Relaxed structures: amorphous SiO2/HfO2 with an oxide layer of 75% Ga and 25% Po

Each slab has the added oxide between SiO2 below and HfO2 above. Learned potentials melted, quenched and relaxed it. DFT then relaxed only its middle, for up to 12 steps.

A slab (Ga6Hf24O109Po2Si24), relaxed in r2SCAN:
165
Lattice="10.5 0 0 0 10.5 0 0 0 29" pbc="T T F"
O 8.274 3.358 5.24
O 6.327 1.685 5.322
O 5.627 4.313 5.556
O 10.084 5.055 5.65
O 4.597 10.316 5.682
O 1.891 0.118 5.781
Si 6.782 3.162 5.812
O 0.167 2.249 5.955
Si 9.652 3.538 6.096
O 1.067 7.062 6.103
O 9.02 7.674 6.122
O 9.786 10.264 6.082
Si 5.993 0.391 6.25
O 7.184 9.766 6.184
O 3.271 8.268 6.322
O 3.303 5.57 6.397
Si 3.222 9.884 6.402
Si 0.534 0.724 6.484
Si 10.114 6.482 6.46
Si 8.67 9.215 6.612
Si 4.653 4.762 6.822
Si 2.508 6.942 6.814
O 6.888 3.154 7.441
O 4.352 3.371 7.658
O 9.363 3.619 7.68
O 5.704 0.952 7.774
O 5.41 5.811 7.787
O 3.261 10.345 7.954
O 0.81 0.624 8.114
O 9.987 6.098 8.052
Si 5.638 2.513 8.247
O 8.748 9.251 8.234
O 2.224 7.022 8.406
Si 9.175 4.836 8.718
O 6.569 7.898 8.732
Si 2.168 0.381 9.004
O 7.698 5.417 8.982
Si 6.348 6.304 8.987
O 2.697 4.571 9.403
Si 7.851 8.714 9.501
O 2.71 1.853 9.693
Si 2.363 6.126 9.744
O 5.835 2.852 9.801
O 9.802 4.233 10.063
O 1.821 9.906 10.203
O 5.659 5.603 10.322
Si 2.75 3.291 10.432
O 8.872 7.937 10.44
O 6.943 9.801 10.412
O 3.43 7.017 10.52
O 1.05 6.002 10.778
Si 5.679 4.069 10.877
Po 0.597 8.591 11.25
Si 0.255 4.615 11.292
O 4.087 3.712 11.401
O 1.503 3.547 11.47
O 5.098 8.467 11.921
Si 6.311 9.541 11.879
O 6.769 3.914 12.025
Si 3.696 7.607 12.013
O 9.951 10.112 12.007
O 2.368 8.426 12.449
O 9.858 4.684 12.61
O 5.761 0.307 12.756
O 7.549 8.966 12.8
O 3.989 6.342 12.955
Ga 8.087 4.539 13.09
Si 9.093 9.344 13.174
O 10.022 7.997 13.325
Hf 3.6 4.464 13.597
O 3.313 2.493 13.854
O 7.949 6.18 13.885
O 1.487 0.571 13.985
Si 5.56 0.441 14.374
O 9.052 10.438 14.416
O 5.35 4.547 14.477
Si 2.768 1.245 14.671
O 7.803 3.597 14.741
Po 6.471 7.394 14.727
O 5.889 1.937 14.796
O 2.238 5.003 14.809
Ga 9.602 6.845 14.807
O 4.018 0.131 14.892
Ga 0.102 0.668 15.105
O 6.375 9.806 15.205
Si 6.214 3.445 15.28
O 8.296 8.161 15.334
O 9.951 5.211 15.682
O 10.375 2.328 15.88
O 0.504 7.414 15.968
Ga 9.128 3.646 16.081
Ga 8.087 9.99 16.083
O 2.482 1.442 16.274
Hf 1.433 5.545 16.511
O 6.409 6.772 16.552
O 7.866 1.117 16.842
O 6.077 3.677 16.839
O 0.21 10.362 16.763
Hf 3.74 0.061 17.368
O 3.15 5.916 17.486
O 2.252 8.873 17.646
Hf 0.815 1.826 17.729
Hf 0.282 8.437 17.679
O 4.965 8.914 17.73
O 8.601 3.578 17.837
O 1.251 3.871 17.76
O 8.566 9.139 17.768
O 5.066 1.305 17.856
Hf 6.829 2.187 18.077
Hf 6.915 7.826 18.343
O 0.805 6.539 18.479
Hf 3.617 7.585 18.592
O 2.351 0.831 18.723
O 8.338 6.488 18.781
O 5.482 6.661 19.071
O 10.163 1.194 19.161
Hf 8.593 4.734 19.478
Hf 1.675 4.987 19.551
Hf 8.646 10.376 19.602
O 7.354 1.268 19.712
Hf 4.851 4.901 19.687
O 6.717 3.935 19.836
O 0.069 9.099 19.767
Ga 1.717 10.044 19.845
O 3.295 3.679 19.938
O 7.151 8.895 20
O 10.399 4.091 20.083
O 3.259 6.207 20.081
O 3.172 8.929 20.066
O 1.613 4.938 21.693
O 5.114 4.942 21.694
O 8.606 4.942 21.695
O 1.613 10.187 21.688
O 5.114 10.19 21.69
O 8.604 10.191 21.689
O 1.616 2.411 21.884
O 5.118 2.414 21.889
O 8.616 2.415 21.887
O 1.615 7.661 21.886
O 5.116 7.663 21.89
O 8.614 7.664 21.887
Hf 3.366 3.527 22.175
Hf 6.866 3.531 22.178
Hf 10.366 3.527 22.175
Hf 3.367 8.776 22.172
Hf 6.865 8.78 22.175
Hf 10.366 8.775 22.171
Hf 1.616 0.939 23.271
Hf 5.117 0.941 23.275
Hf 8.615 0.942 23.274
Hf 1.616 6.19 23.276
Hf 5.117 6.191 23.279
Hf 8.614 6.192 23.279
O 3.366 4.896 23.649
O 10.364 4.896 23.646
O 3.365 10.145 23.644
O 10.363 10.146 23.641
O 3.365 2.086 23.701
O 6.867 2.088 23.702
O 10.367 2.087 23.7
O 6.863 4.898 23.657
O 3.365 7.338 23.703
O 6.867 7.34 23.704
O 10.366 7.338 23.701
O 6.864 10.147 23.651

A slab (Ga6Hf24O109Po2Si24), relaxed in r2SCAN:
165
Lattice="10.5 0 0 0 10.5 0 0 0 29" pbc="T T F"
O 10.432 10.447 5.131
O 2.629 0.649 5.232
O 0.204 5.222 5.229
O 2.8 4.302 5.348
O 7.85 9.579 5.254
O 0.784 2.546 5.409
O 8.093 5.905 5.42
O 5.471 4.987 5.46
O 6.049 7.687 5.613
O 9.876 7.841 5.582
O 5.212 10.276 5.628
Si 1.084 0.961 5.712
Si 1.238 4.073 5.81
Si 9.383 9.387 5.824
O 4.524 2.376 5.944
Si 6.55 6.152 5.927
Si 9.622 6.257 5.929
Si 4.257 4.004 6.044
Si 6.425 9.243 6.012
Si 4.026 0.804 6.1
O 1.032 0.646 7.3
O 1.184 4.244 7.422
O 9.28 9.691 7.429
O 6.723 6.075 7.521
O 9.85 6.064 7.548
O 3.598 0.367 7.633
O 4.113 4.438 7.601
O 6.734 9.429 7.614
Si 2.177 0.593 8.422
Si 0.467 5.274 8.442
Si 8.024 10.09 8.377
O 7.815 1.216 8.468
O 5.628 2.714 8.747
Si 4.752 4.038 9.017
O 1.414 6.469 8.982
O 2.11 2.085 9.053
Si 6.773 6.203 9.154
Si 6.808 1.928 9.524
O 1.835 10.106 9.648
O 0.094 4.343 9.684
O 5.774 5.06 9.689
O 8.241 5.915 9.816
O 8.237 9.358 9.789
O 6.202 7.528 9.922
O 3.739 6.897 10.028
O 3.6 3.869 10.144
O 6.111 0.763 10.367
Si 2.184 6.772 10.364
Si 2.672 2.579 10.461
O 7.621 2.894 10.548
O 4.396 9.371 10.526
Si 4.84 7.834 10.766
O 3.648 1.452 11.017
Si 4.782 0.304 11.147
Si 1.365 9.617 11.145
Si 0.699 4.469 11.18
O 1.659 8.042 11.151
Si 8.796 9.121 11.291
O 10.273 9.766 11.286
O 1.893 5.538 11.378
Si 8.609 5.955 11.42
O 1.461 3.048 11.485
O 8.791 7.531 11.734
O 9.915 5.074 11.951
Si 7.372 3.418 12.069
O 7.458 5.044 12.145
O 7.944 9.962 12.35
O 4.805 7.486 12.356
O 2.031 10.36 12.417
O 5.896 3.005 12.592
O 5.038 0.156 12.703
O 8.491 2.636 13.019
Po 4.292 4.689 13.358
Ga 8.244 0.754 13.519
Ga 5.251 1.623 13.751
Ga 4.777 8.294 14.018
O 1.893 8.186 14.088
O 3.955 2.818 14.328
O 5.731 5.283 14.502
Po 2.059 10.097 14.536
O 9.696 0.757 14.649
O 6.74 0.921 14.556
O 2.639 5.092 14.57
Hf 9.528 3.35 14.802
O 9.391 5.248 14.91
O 6.366 8.292 14.866
O 4.092 9.894 14.896
O 0.875 3.192 15.333
Ga 2.219 6.813 15.301
O 4.013 7.211 15.383
Hf 6.321 9.973 15.984
O 8.182 2.926 16.126
Hf 2.679 3.459 16.098
Si 9.726 0.059 16.157
O 0.431 9.463 16.241
Hf 5.522 6.191 16.385
Ga 9.618 6.019 16.515
O 0.923 6.684 16.536
O 8.25 9.928 16.47
O 2.68 1.56 16.705
O 4.504 4.448 16.743
O 7.336 5.597 16.952
O 5.693 1.013 17.073
O 10.17 1.204 17.207
O 9.283 7.484 17.531
O 5.965 8.435 17.47
Hf 7.852 3.816 17.799
O 2.655 8.422 17.775
O 2.302 4.331 17.933
O 9.717 4.628 17.889
Hf 0.706 8.218 18.133
O 4.597 6.432 18.318
Hf 2.538 1.131 18.609
Hf 7.785 8.311 18.564
O 6.05 3.535 18.694
Hf 4.327 8.424 18.763
Hf 5.756 1.447 18.94
Hf 4.266 4.501 18.862
Ga 0.726 4.628 18.912
O 4.147 10.455 18.929
O 8.058 2.035 19.013
O 9.405 9.509 18.98
Hf 9.734 0.967 19.099
O 0.992 2.523 19.336
O 3.847 2.514 19.256
O 1.087 6.489 19.275
O 1.279 10.126 19.276
O 6.797 10.09 19.375
O 7.291 6.784 19.632
O 5.08 8.298 20.714
O 5.087 5.005 20.835
O 0.109 4.603 20.878
O 10.453 1.024 21.038
O 2.5 8.188 21.044
O 5.312 1.222 21.101
O 2.578 4.726 21.103
O 0.062 8.154 21.085
O 2.518 1.07 21.189
Hf 1.677 2.933 21.331
Hf 1.471 6.388 21.349
Hf 6.504 9.883 21.337
O 7.772 4.426 21.393
Hf 1.389 9.884 21.413
Hf 6.713 6.253 21.52
O 7.748 8.278 21.564
O 7.823 0.794 21.989
Hf 6.625 2.731 22.479
Hf 3.987 8.161 22.458
Hf 9.351 4.612 22.577
Hf 4.107 4.862 22.612
Hf 9.41 7.953 22.615
Hf 4.039 0.975 22.71
Hf 9.584 1.274 22.71
O 3.264 2.938 22.781
O 0.348 2.938 22.856
O 0.157 6.364 22.919
O 2.844 6.479 22.947
O 5.336 6.691 22.894
O 5.283 9.697 22.906
O 8.217 6.304 23.038
O 2.733 9.821 23.02
O 10.256 9.849 23.063
O 8.435 2.884 23.419
O 5.796 4.217 23.398
O 5.565 1.665 23.718

A slab (Ga6Hf24O109Po2Si24), relaxed in r2SCAN:
165
Lattice="10.5 0 0 0 10.5 0 0 0 29" pbc="T T F"
O 8.019 7.15 5.296
O 6.321 9.27 5.402
O 5.318 6.712 5.548
O 4.869 4.063 5.689
O 8.17 0.663 5.752
O 5.598 1.404 5.924
O 0.346 6.641 5.944
Si 6.573 7.713 5.874
O 3.066 2.214 6.102
Si 6.651 0.181 6.189
O 2.818 5.676 6.195
O 0.367 1.914 6.34
Si 4.449 5.534 6.289
Si 9.285 6.987 6.335
Si 4.62 2.615 6.421
O 8.524 3.012 6.521
Si 9.27 1.555 6.617
O 1.88 10.378 6.667
Si 1.857 1.486 6.899
Si 1.638 6.504 6.945
O 9.398 8.479 6.987
O 8.886 5.684 7.217
O 2.342 7.92 7.265
O 6.735 7.722 7.494
Si 8.494 4.187 7.634
O 6.513 10.289 7.787
O 9.37 0.597 7.94
O 4.791 5.529 7.884
Si 1.972 9.331 7.9
O 4.869 2.918 8.023
Si 9.541 9.507 8.243
O 7.057 4.287 8.334
O 1.124 5.967 8.412
O 2.27 1.735 8.487
Si 6.81 8.898 8.604
O 9.59 3.572 8.662
Si 5.484 4.293 8.678
O 0.569 9.319 8.736
O 3.149 9.835 8.892
O 8.324 9.082 9.245
Si 2.917 0.772 9.668
O 5.882 8.466 9.831
Si 0.802 6.106 10.018
Si 9.58 3.67 10.277
O 5.42 4.432 10.261
O 4.239 1.26 10.474
O 10.209 7.206 10.463
O 0.312 4.666 10.615
O 2.22 6.563 10.69
O 8.126 4.201 10.787
O 1.855 0.538 10.855
O 9.711 2.18 10.87
Si 6.611 3.941 11.27
Si 5.463 8.698 11.369
O 6.326 2.379 11.504
O 3.858 8.56 11.457
Si 5.263 1.201 11.759
Si 2.622 7.592 11.85
O 5.907 10.2 11.765
O 1.377 8.684 12.086
Po 9.429 8.283 12.198
Si 1.433 10.351 12.239
O 10.349 0.185 12.364
Si 9.648 1.678 12.41
O 8.511 6.503 12.401
O 6.134 7.591 12.359
O 6.385 4.898 12.548
Si 7.026 6.328 12.984
O 8.242 1.468 13.106
O 0.028 2.752 13.229
O 2.952 6.766 13.173
O 4.679 1.404 13.28
O 2.174 0.239 13.556
O 9.562 8.478 14.197
Ga 3.693 0.153 14.498
O 8.783 4.321 14.572
O 6.867 6.323 14.571
Si 10.102 3.417 14.662
O 3.992 4.249 14.745
Po 4.318 6.98 14.684
O 4.288 8.978 14.682
Ga 4.849 2.665 14.804
Ga 7.967 1.466 14.922
O 6.639 2.794 15.129
O 0.835 4.298 15.103
O 7.483 10.302 15.35
Ga 7.227 4.61 15.425
O 9.727 2.101 15.637
O 3.732 1.498 15.722
Ga 8.8 9.173 15.83
O 2.808 6.577 15.911
Hf 2.501 4.429 16.106
O 6.276 5.122 16.845
O 8.67 7.723 16.995
O 9.367 10.262 17.323
O 1.837 2.873 17.351
O 3.84 4.851 17.593
O 1.613 0.337 17.673
Hf 10.424 1.555 17.689
O 1.353 5.471 17.677
O 5.041 7.553 17.67
O 4.815 10.448 17.689
O 5.208 2.557 17.821
O 1.439 7.999 17.768
O 8.701 5.384 17.855
Hf 6.957 6.688 17.873
Hf 3.438 1.443 17.978
O 8.434 2.305 17.96
Hf 3.149 6.843 18.041
Hf 10.284 6.774 18.099
Ga 6.735 1.807 18.468
O 7.019 8.403 19.084
O 10.479 3.033 19.159
Hf 1.693 4.147 19.237
Hf 5.006 4.187 19.168
Hf 5.097 9.267 19.155
Hf 1.537 9.491 19.197
Hf 8.644 9.617 19.175
Hf 8.667 3.998 19.279
O 3.287 8.342 19.431
O 10.119 8.289 19.44
O 3.33 2.975 19.504
O 6.854 0.355 19.583
O 10.293 0.422 19.612
O 6.564 5.737 19.584
O 3.227 0.327 19.687
O 6.8 3.232 19.68
O 10.352 5.556 19.735
O 3.218 5.656 19.742
O 1.534 4.476 21.325
O 5.029 4.478 21.328
O 8.539 4.48 21.327
O 1.529 9.727 21.32
O 5.039 9.729 21.321
O 8.534 9.73 21.32
O 1.538 1.756 21.508
O 5.032 1.756 21.513
O 8.535 1.756 21.514
O 1.535 7.002 21.518
O 5.034 7.004 21.515
O 8.532 7.005 21.516
Hf 3.284 0.638 21.799
Hf 6.784 0.639 21.802
Hf 10.286 0.636 21.8
Hf 3.284 5.885 21.81
Hf 6.783 5.888 21.807
Hf 10.283 5.886 21.81
Hf 1.536 3.22 22.906
Hf 5.033 3.221 22.909
Hf 8.537 3.221 22.907
Hf 1.534 8.471 22.905
Hf 5.035 8.473 22.904
Hf 8.534 8.476 22.905
O 3.284 2.068 23.334
O 6.784 2.074 23.329
O 10.288 2.071 23.327
O 3.28 4.512 23.284
O 6.784 4.514 23.278
O 10.289 4.514 23.285
O 3.286 7.322 23.336
O 6.782 7.325 23.334
O 10.282 7.324 23.333
O 3.282 9.762 23.267
O 6.786 9.768 23.276
O 10.283 9.766 23.275

A slab (Ga6Hf24O109Po2Si24), relaxed in r2SCAN:
165
Lattice="10.5 0 0 0 10.5 0 0 0 29" pbc="T T F"
O 5.676 0.878 5.312
O 5.989 3.707 5.444
O 4.788 8.552 5.527
O 7.83 5.786 5.719
O 5.156 6.067 6.074
Si 5.198 10.013 6.131
Si 5.959 2.256 6.194
Si 6.423 5.077 6.22
O -0.001 6.681 6.166
O 2.629 6.923 6.206
Si 4.192 7.309 6.434
O 2.158 2.069 6.588
O 1.403 4.589 6.583
Si 8.938 6.659 6.574
O 8.448 8.192 6.567
O 8.978 0.225 6.802
O 7.445 2.252 6.817
O 3.774 10.405 6.8
Si 1.363 6.176 6.906
O 10.113 2.678 7.11
O 6.44 9.789 7.152
O 4.737 2.256 7.294
Si 1.163 3.161 7.27
Si 3.377 1.341 7.384
Si 8.837 1.728 7.414
Si 8.029 9.513 7.36
O 6.666 4.734 7.814
O 4.245 7.67 8.031
O 8.926 6.031 8.084
O 1.363 6.406 8.534
O 6.693 7.176 8.655
O 1.645 3.34 8.825
Si 7.486 5.762 8.768
O 2.813 1.052 8.881
O 8.643 1.626 9.022
O 8.263 9.516 8.97
Si 5.213 7.354 9.272
Si 2.191 2.184 9.824
Si 8.205 0.379 9.953
O 4.913 5.908 9.976
Si 1.027 6.233 10.114
O 7.702 5.29 10.307
O 10.04 5.762 10.476
O 5.284 8.461 10.461
O 6.799 0.749 10.717
O 1.046 1.549 10.731
O 3.33 2.905 10.722
O 1.997 5.16 10.835
O 1.296 7.637 10.897
O 9.219 0.394 11.195
Ga 5.886 5.263 11.383
Si 8.735 6.285 11.383
Si 2.923 4.171 11.628
O 9.244 7.87 11.551
Si 0.143 0.788 11.836
O 6.96 6.84 11.86
Si 5.934 8.116 11.922
Si 0.281 8.265 11.995
O 0.719 9.811 12.151
Si 6.383 0.442 12.263
O 4.193 4.898 12.34
O 4.754 0.662 12.405
O 6.621 4.043 12.513
O 6.762 9.367 12.467
O 9.016 5.482 12.79
O 2.325 3.539 13.043
O 4.765 7.71 12.956
O 0.082 1.715 13.142
O 0.401 7.648 13.503
O 7.049 1.087 13.604
Si 6.647 4.376 14.068
Ga 3.696 4.468 14.144
Po 3.821 0.639 14.225
Ga 0.983 2.879 14.215
O 2.738 9.442 14.249
Si 9.255 5.078 14.315
O 6.45 5.948 14.504
O 8.107 3.979 14.725
O 0.261 4.567 14.661
O 3.042 6.09 14.72
Hf 3.913 7.911 14.669
O 5.321 3.728 14.805
O 5.217 9.785 14.88
O 9.045 6.36 15.329
Hf 10.231 8.091 15.261
Hf 7.114 0.126 15.36
O 8.027 8.791 15.399
O 0.273 9.951 15.435
O 2.723 3.625 15.574
O 0.749 2.049 15.825
O 8.724 1.086 16.006
O 4.955 1.439 16.007
Hf 7.123 6.994 16.025
Si 10.295 0.823 16.128
O 1.43 7.482 16.211
Hf 1.674 5.366 16.253
O 5.2 7.664 16.26
Po 4.638 3.128 17.018
O 3.282 9.482 17.33
O 3.166 5.355 17.533
O 7.231 5.479 17.496
O 6.628 10.494 17.473
O 0.108 5.26 17.556
O 9.989 8.192 17.649
O 0.166 0.357 17.697
Hf 1.432 9.069 17.83
O 6.576 2.821 17.905
Hf 5.127 9.068 17.926
O 7.049 8.027 17.955
Ga 8.051 3.915 18.229
Ga 8.589 8.821 18.644
O 4.448 1.836 18.744
O 8.754 2.328 18.904
Hf 6.731 1.095 19.119
O 1.701 7.532 19.072
Hf 10.465 6.307 19.215
O 4.887 7.497 19.153
O 1.554 2.418 19.348
Hf 3.344 6.11 19.32
Hf 6.789 6.418 19.334
Hf 10.432 1.4 19.391
Ga 2.942 1.267 19.573
O 8.498 4.927 19.708
O 5.148 5.046 19.746
O 5.343 10.151 19.707
O 1.665 10.268 19.671
O 8.513 10.344 19.655
O 8.664 7.376 19.772
O 1.575 5.14 19.86
O 3.351 0.904 21.394
O 6.851 0.908 21.395
O 10.344 0.909 21.395
O 3.353 6.154 21.393
O 6.85 6.157 21.393
O 10.344 6.158 21.394
O 3.356 3.628 21.585
O 6.856 3.631 21.591
O 10.355 3.632 21.591
O 3.357 8.879 21.587
O 6.857 8.881 21.591
O 10.355 8.883 21.591
Hf 1.606 4.745 21.878
Hf 5.106 4.746 21.878
Hf 8.604 4.748 21.88
Hf 1.606 9.995 21.878
Hf 5.107 9.995 21.879
Hf 8.605 9.998 21.882
Hf 3.356 2.159 22.978
Hf 6.856 2.16 22.981
Hf 10.355 2.162 22.98
Hf 3.356 7.408 22.976
Hf 6.856 7.408 22.979
Hf 10.355 7.411 22.979
O 1.603 0.866 23.348
O 1.603 6.115 23.346
O 5.106 6.114 23.349
O 5.106 0.865 23.35
O 8.601 0.869 23.355
O 1.608 3.307 23.404
O 5.104 3.307 23.405
O 8.607 3.31 23.406
O 8.601 6.118 23.352
O 1.608 8.556 23.404
O 5.105 8.556 23.405
O 8.607 8.559 23.407

A slab (Ga6Hf24O109Po2Si24), relaxed in r2SCAN:
165
Lattice="10.5 0 0 0 10.5 0 0 0 29" pbc="T T F"
O 1.223 1.496 5.511
O 0.797 4.043 5.504
O 8.543 4.627 5.48
O 10.306 6.548 5.502
O 5.775 4.204 5.741
O 3.434 2.932 5.795
O 0.224 9.252 5.84
Si 10.056 5 5.984
Si 1.808 2.898 6.12
Si 1.114 0.074 6.292
Si 7.151 4.893 6.304
O 6.842 6.506 6.336
O 2.092 7.518 6.332
O 2.669 10.062 6.346
Si 0.482 7.724 6.384
O 4.549 8.046 6.642
Si 4.738 3.371 6.698
Si 3.081 8.616 6.98
Si 5.918 7.465 7.273
O 5.706 2.26 7.468
O 10.038 4.964 7.615
O 0.391 0.531 7.66
O 8.363 1.619 7.845
O 1.788 3.089 7.757
O 7.397 4.171 7.751
O 6.677 8.809 7.755
O 4.088 4.281 7.894
O 0.072 7.45 7.959
Si 7.131 2.637 8.235
Si 9.507 0.617 8.468
O 2.691 8.867 8.545
Si 2.647 4.184 8.63
O 1.87 5.605 8.619
Si 0.286 5.98 8.64
O 5.611 6.534 8.565
O 8.942 9.605 8.572
Si 7.537 9.067 9.1
O 7.685 7.59 9.765
O 7.068 2.654 9.879
O 9.861 0.913 10.01
Si 6.264 6.84 9.986
O 2.932 3.61 10.081
Si 2.658 9.103 10.14
O 10.277 5.745 10.163
O 6.679 9.981 10.158
O 3.997 9.985 10.54
O 1.385 9.946 10.585
O 6.441 5.45 10.703
O 2.665 7.689 10.893
O 5.432 7.848 10.996
Si 5.425 9.517 11.084
Si 10.435 10.383 11.157
O 9.476 9.088 11.372
Si 7.237 2.486 11.5
Si 2.281 3.56 11.531
O 1.012 2.611 11.591
Si 10.25 5.521 11.779
O 1.739 5.083 11.921
O 6.109 1.444 12.005
O 8.697 2.044 11.976
O 8.624 6.149 12.073
Si 7.134 5.393 12.155
O 7.049 3.832 12.438
Ga 2.254 6.84 12.389
O 3.45 3.074 12.511
O 0.072 0.627 12.578
Si 10.201 2.285 12.584
O 9.933 4.146 12.564
O 0.342 6.85 12.686
Ga 9.24 7.97 12.735
O 5.475 9.559 12.766
O 6.351 6.32 13.195
Ga 5.21 7.769 13.398
Ga 5.83 0.791 13.646
O 3.461 7.16 13.726
Si 3.643 3.141 14.111
O 10.379 2.44 14.268
O 8.417 8.203 14.273
O 4.432 1.71 14.523
O 4.237 4.542 14.506
Po 0.653 4.449 14.764
O 2.261 2.871 14.945
O 6.911 0.683 15.028
O 5.63 7.755 15.201
Po 7.449 6.719 15.466
O 1.968 0.237 15.697
Ga 0.474 1.275 15.716
O 9.497 4.613 15.844
Hf 3.989 6.2 15.76
O 9.393 0.373 15.902
O 2.105 5.289 16.049
Ga 3.433 1.233 16.123
Si 7.901 0.897 16.249
O 5.819 5.462 16.231
O 7.769 2.341 17.048
O 0.576 2.575 17.179
O 3.492 7.644 17.178
O 7.978 7.628 17.215
O 3.947 2.664 17.278
O 3.857 0.035 17.508
O 7.593 10.388 17.535
O 0.509 7.947 17.566
O 3.975 5.181 17.735
Hf 5.728 4.098 17.832
O 7.579 4.955 17.84
Hf 9.307 3.932 17.87
Hf 2.253 4.04 17.919
Hf 2.241 9.161 17.887
Hf 9.346 9.159 17.938
O 0.523 10.404 17.852
O 0.488 5.04 17.958
O 5.861 2.475 19.038
Hf 4.111 1.231 19.127
O 5.797 7.628 19.127
Hf 7.452 1.177 19.16
Hf 0.562 1.365 19.183
O 9.286 2.428 19.23
Hf 0.508 6.624 19.197
Hf 7.497 6.598 19.156
Hf 4.046 6.734 19.155
O 2.271 2.496 19.258
O 2.293 7.83 19.439
O 9.217 7.776 19.406
O 5.721 5.151 19.577
O 9.261 5.234 19.64
O 2.311 5.256 19.606
O 9.193 10.415 19.603
O 2.356 10.467 19.602
O 5.765 0.077 19.664
O 0.513 1.132 21.268
O 4.02 1.128 21.263
O 7.525 1.129 21.264
O 0.523 6.384 21.277
O 4.029 6.383 21.269
O 7.524 6.381 21.272
O 0.52 3.858 21.466
O 4.024 3.855 21.454
O 7.523 3.854 21.463
O 0.518 9.103 21.469
O 4.019 9.103 21.462
O 7.523 9.101 21.465
Hf 5.772 10.217 21.746
Hf 2.274 4.974 21.753
Hf 5.773 4.972 21.751
Hf 9.271 4.973 21.759
Hf 2.269 10.22 21.752
Hf 9.269 10.221 21.753
Hf 4.021 2.385 22.845
Hf 7.52 2.381 22.85
Hf 0.519 2.385 22.853
Hf 0.52 7.636 22.863
Hf 4.022 7.634 22.856
Hf 7.521 7.633 22.859
O 2.269 1.093 23.22
O 5.772 1.089 23.215
O 9.267 1.09 23.226
O 2.28 6.342 23.227
O 5.772 6.339 23.229
O 9.27 6.341 23.235
O 2.274 3.533 23.275
O 5.768 3.531 23.276
O 9.269 3.532 23.283
O 2.271 8.785 23.283
O 5.771 8.783 23.279
O 9.269 8.784 23.287
